Relaxed surfaces of Mg2CdS3 (C2/m)

Miller indices refer to the conventional cell with roughly a = 6.5 Å, b = 11.2 Å, c = 6.5 Å, beta = 109.5°. A slab's termination, or an adsorbate's site, needn't be the most stable one. Unless it was free, the lattice is the bulk crystal's, which may come from another functional.

A (10-1) slab (8 Cd, 16 Mg and 24 S atoms), relaxed in r2SCAN+rVV10:
48
Lattice="7.457 0 0 0 11.1874 0 0 0 22.4048" pbc="T T F"
S 5.619 1.824 7.103
S 5.619 9.363 7.103
S 1.835 1.833 7.213
S 1.799 5.594 7.156
S 5.649 5.594 7.201
S 1.835 9.354 7.213
Cd 3.724 3.734 7.306
Cd 3.724 7.454 7.306
Mg 0.008 0 7.417
Mg 3.715 0 7.404
Mg 0.002 3.7 7.379
Mg 0.002 7.488 7.379
Mg 1.87 1.892 9.825
Cd 5.59 1.865 9.789
Mg 1.868 5.594 9.804
Mg 5.591 5.594 9.822
Mg 1.87 9.295 9.825
Cd 5.59 9.323 9.789
S 0.07 0 9.938
S 3.661 0 9.906
S 0.035 3.77 9.876
S 0.035 7.418 9.876
S 3.696 3.77 9.956
S 3.696 7.417 9.956
S 1.898 1.824 12.449
S 1.898 9.364 12.449
S 5.56 1.824 12.528
S 1.934 5.594 12.499
S 5.525 5.594 12.467
S 5.56 9.364 12.528
Mg 0.004 0 12.582
Mg 3.727 0 12.601
Cd 0.004 3.729 12.616
Mg 3.725 3.702 12.58
Cd 0.004 7.459 12.616
Mg 3.725 7.486 12.58
Mg 5.593 1.894 15.026
Mg 1.879 5.594 15.001
Mg 5.586 5.594 14.988
Mg 5.593 9.293 15.026
Cd 1.871 1.86 15.099
Cd 1.871 9.328 15.099
S 3.795 0 15.249
S 7.403 0 15.204
S 3.759 3.761 15.192
S 3.759 7.427 15.192
S 7.432 3.77 15.302
S 7.432 7.418 15.302

A (131) slab (8 Cd, 16 Mg and 24 S atoms), relaxed in r2SCAN+rVV10:
48
Lattice="8.338 0 0 3.3373 10.0108 0 0 0 22.3936" pbc="T T F"
S 5.844 0.887 7.108
S 4.203 4.143 7.103
S 0.82 2.454 7.208
S 7.437 5.802 7.174
S 2.549 7.541 7.185
S 5.811 9.197 7.183
Cd 1.666 4.999 7.309
Cd 8.328 8.343 7.302
Mg 8.327 0.007 7.387
Mg 3.322 1.661 7.394
Mg 6.693 3.326 7.398
Mg 5.001 6.684 7.375
Cd 5.839 0.827 9.788
Mg 0.836 2.506 9.818
Cd 4.163 4.175 9.777
Mg 7.494 5.847 9.811
Mg 10.834 7.505 9.818
Mg 5.855 9.168 9.807
S 3.264 1.631 9.907
S 6.737 3.372 9.919
S 9.968 5.035 9.944
S 5.013 6.729 9.874
S 3.38 9.978 9.884
S 8.325 8.288 9.951
S 9.185 2.556 12.443
S 5.791 0.866 12.51
S 4.158 4.115 12.52
S 7.541 5.809 12.45
S 10.772 7.472 12.475
S 5.908 9.213 12.486
Cd 8.333 0.006 12.606
Mg 3.316 1.676 12.586
Mg 6.675 3.339 12.575
Mg 1.678 4.997 12.583
Cd 5.009 6.669 12.616
Mg 8.336 8.337 12.576
Mg 5.845 0.826 15.007
Mg 4.171 4.16 15.019
Mg 10.816 7.518 14.996
Mg 5.85 9.183 14.999
Cd 0.844 2.501 15.092
Cd 7.505 5.845 15.085
S 3.36 1.647 15.211
S 6.623 3.303 15.209
S 1.735 5.042 15.219
S 8.352 8.39 15.186
S 4.969 6.701 15.291
S 3.328 9.957 15.285

A (001) slab (8 Cd, 16 Mg and 24 S atoms), relaxed in r2SCAN+rVV10 with the first 18 atoms held:
48
Lattice="6.4596 0 0 -0.0033 11.1903 0 0 0 26.5587" pbc="T T F"
Cd 4.31 0.004 11.698
Cd 1.07 1.864 11.698
Mg 4.305 3.731 11.698
Cd 1.079 5.599 11.698
Cd 4.299 7.459 11.698
Mg 1.073 9.327 11.698
S 3.25 1.91 13.279
S 6.409 3.735 13.279
S 3.253 5.551 13.26
S 0.019 7.505 13.279
S 3.178 9.33 13.279
S 0.022 11.146 13.26
Mg 2.167 0.012 14.743
Mg 5.381 1.868 14.743
Mg 2.135 3.724 14.743
Mg 5.396 5.607 14.743
Mg 2.149 7.463 14.743
Mg 5.363 9.319 14.743
S 1.145 5.46 7.144
S 1.343 1.526 7.193
S 4.331 7.785 7.196
Mg 0.487 3.527 8.329
Mg 3.098 6.064 8.373
Mg 6.271 6.991 8.388
Mg 0.173 0.223 8.804
Mg 3.028 1.806 8.85
Mg 3.454 9.11 8.912
S 5.296 2.033 9.835
S 5.202 5.576 10.146
S 1.992 7.539 10.149
S 5.546 9.538 10.099
S 2.238 11.005 10.134
S 2.179 3.661 10.238
S 1.073 1.844 16.127
S 4.295 3.756 16.149
S 1.13 5.612 16.132
S 1.006 9.415 16.152
S 4.219 11.057 16.317
S 4.418 7.365 16.4
Mg 6.395 0.079 17.352
Cd 0.158 7.408 17.709
Cd 3.126 9.267 17.749
Mg 2.973 5.715 17.77
Cd 4.554 2.68 18.401
Cd 1.328 2.644 18.602
S 2.052 7.67 19.27
S 6.079 1.089 19.493
S 2.925 4.109 19.614

A (001) slab (8 Cd, 16 Mg and 24 S atoms), relaxed in r2SCAN+rVV10:
48
Lattice="6.4613 0 0 0 11.1874 0 0 0 26.5587" pbc="T T F"
S 2.382 0 6.654
Cd 0.977 1.663 7.578
Cd 0.977 9.525 7.578
Mg 1.068 5.594 7.919
S 2.174 3.683 8.73
S 2.174 7.504 8.73
S 5.35 1.838 8.819
S 5.392 5.594 8.77
S 5.35 9.35 8.819
Mg 6.399 3.697 10.135
Mg 6.399 7.491 10.135
Mg 3.348 5.594 10.194
Mg 6.127 0 10.303
Mg 3.361 2.057 10.308
Mg 3.361 9.13 10.308
S 1.109 1.79 11.622
S 1.109 9.398 11.622
S 4.1 0 11.677
S 1.091 5.594 11.732
S 4.36 3.8 11.781
S 4.36 7.387 11.781
Mg 2.056 0 13.241
Cd 5.42 1.868 13.297
Cd 2.115 3.726 13.261
Mg 5.479 5.594 13.318
Cd 2.115 7.462 13.261
Cd 5.42 9.319 13.297
S 6.444 0 14.827
S 3.175 1.794 14.777
S 3.175 9.394 14.777
S 6.426 3.804 14.937
S 3.435 5.594 14.882
S 6.426 7.384 14.937
Mg 4.173 3.536 16.251
Mg 1.408 5.594 16.256
Mg 4.173 7.651 16.251
Mg 4.187 0 16.364
Mg 1.136 1.897 16.423
Mg 1.136 9.291 16.423
S 2.185 3.756 17.739
S 2.185 7.431 17.739
S 2.143 0 17.789
S 5.361 1.91 17.828
S 5.361 9.277 17.828
Mg 0.006 0 18.64
Cd 0.096 3.931 18.981
Cd 0.096 7.256 18.981
S 5.153 5.594 19.904

A (10-1) slab (12 Cd, 24 Mg and 36 S atoms), relaxed in r2SCAN+rVV10 with the first 24 atoms held:
72
Lattice="7.457 0 0 0 11.1874 0 0 0 27.681" pbc="T T F"
Mg 0.001 0 12.521
Mg 3.73 0 12.521
S 1.898 1.824 12.466
Cd 0.001 3.735 12.521
Mg 3.73 3.711 12.521
S 1.928 5.594 12.542
S 5.531 5.594 12.501
Cd 0.001 7.453 12.521
Mg 3.73 7.477 12.521
S 1.898 9.363 12.466
S 5.561 1.824 12.577
S 5.561 9.363 12.577
S 7.396 0 15.139
S 3.763 3.77 15.104
S 3.763 7.418 15.104
S 3.793 0 15.18
Cd 1.866 1.859 15.16
Mg 5.594 1.883 15.16
S 7.426 3.77 15.215
Mg 1.866 5.594 15.16
Mg 5.594 5.594 15.16
S 7.426 7.418 15.215
Cd 1.866 9.328 15.16
Mg 5.594 9.305 15.16
S 5.617 1.824 7.114
S 5.617 9.364 7.114
S 1.835 1.832 7.209
S 1.802 5.594 7.155
S 5.647 5.594 7.201
S 1.835 9.355 7.209
Cd 3.723 3.734 7.292
Cd 3.723 7.454 7.292
Mg 0.006 0 7.405
Mg 3.714 0 7.391
Mg 0.001 3.699 7.356
Mg 0.001 7.488 7.356
Mg 1.868 1.892 9.833
Cd 5.589 1.865 9.821
S 0.034 3.771 9.847
Mg 1.869 5.594 9.825
Mg 5.587 5.594 9.842
S 0.034 7.416 9.847
Mg 1.868 9.295 9.833
Cd 5.589 9.323 9.821
S 0.07 0 9.922
S 3.659 0 9.893
S 3.695 3.77 9.942
S 3.695 7.417 9.942
S 5.629 1.823 17.739
S 5.629 9.364 17.739
Mg 3.737 0 17.839
S 1.832 1.822 17.834
Mg 7.456 3.701 17.848
S 1.797 5.594 17.759
S 5.665 5.594 17.788
Mg 7.456 7.486 17.848
S 1.832 9.365 17.834
Mg 7.455 0 17.856
Cd 3.734 3.729 17.86
Cd 3.734 7.458 17.86
Mg 1.865 1.894 20.325
Mg 1.86 5.594 20.276
Mg 5.61 5.594 20.29
Mg 1.865 9.293 20.325
Cd 5.601 1.86 20.389
Cd 5.601 9.327 20.389
S 0.065 0 20.526
S 3.676 0 20.48
S 0.031 3.762 20.472
S 0.031 7.426 20.472
S 3.707 3.77 20.567
S 3.707 7.417 20.567

A (131) slab (12 Cd, 24 Mg and 36 S atoms), relaxed in r2SCAN+rVV10 with the first 24 atoms held:
72
Lattice="8.338 0 0 3.3373 10.0108 0 0 0 27.667" pbc="T T F"
Cd 8.333 0.001 12.511
Mg 3.322 1.672 12.502
S 9.184 2.556 12.463
Mg 6.67 3.337 12.515
Mg 1.68 5.001 12.528
S 7.54 5.806 12.471
Cd 5.007 6.672 12.519
S 10.773 7.472 12.51
Mg 8.339 8.342 12.515
S 5.904 9.212 12.52
S 5.8 0.867 12.56
S 4.156 4.117 12.567
S 3.371 1.635 15.107
S 6.604 3.301 15.147
Cd 7.501 5.841 15.148
Mg 10.828 7.512 15.139
S 8.352 8.396 15.1
Mg 5.849 0.83 15.165
Cd 0.838 2.501 15.156
Mg 4.169 4.171 15.152
S 1.735 5.041 15.157
S 4.968 6.707 15.196
Mg 5.838 9.176 15.152
S 3.324 9.956 15.204
S 5.846 0.89 7.122
S 4.205 4.144 7.114
S 0.823 2.46 7.206
S 7.441 5.805 7.173
S 2.55 7.542 7.178
S 5.817 9.201 7.178
Cd 1.67 5.001 7.294
Cd 8.331 8.346 7.287
Mg 8.331 0.011 7.362
Mg 3.325 1.664 7.383
Mg 6.694 3.329 7.389
Mg 5.005 6.686 7.351
Cd 5.84 0.83 9.824
Mg 9.173 2.511 9.829
Cd 4.163 4.175 9.808
Mg 7.497 5.848 9.823
S 5.014 6.732 9.843
Mg 10.832 7.505 9.834
Mg 5.858 9.168 9.825
S 3.263 1.631 9.895
S 6.738 3.375 9.907
S 9.97 5.037 9.929
S 8.326 8.289 9.937
S 3.383 9.977 9.851
S 4.182 4.223 17.73
S 2.539 7.476 17.738
S 5.908 0.871 17.772
Cd 3.33 1.672 17.843
S 9.125 2.536 17.816
Mg 6.65 3.345 17.842
Mg 1.676 5.008 17.833
S 7.494 5.781 17.824
Mg 5.011 6.665 17.844
S 5.77 9.138 17.76
Mg 3.335 10.002 17.838
Cd 8.345 8.337 17.859
Mg 5.845 0.838 20.284
Mg 0.84 2.491 20.305
Mg 7.503 5.827 20.316
Mg 5.814 9.184 20.278
Cd 4.177 4.167 20.38
Cd 10.838 7.511 20.373
S 8.348 0.043 20.461
S 3.325 1.612 20.545
S 6.691 3.312 20.489
S 9.958 4.97 20.489
S 5.067 6.707 20.494
S 8.303 8.369 20.553
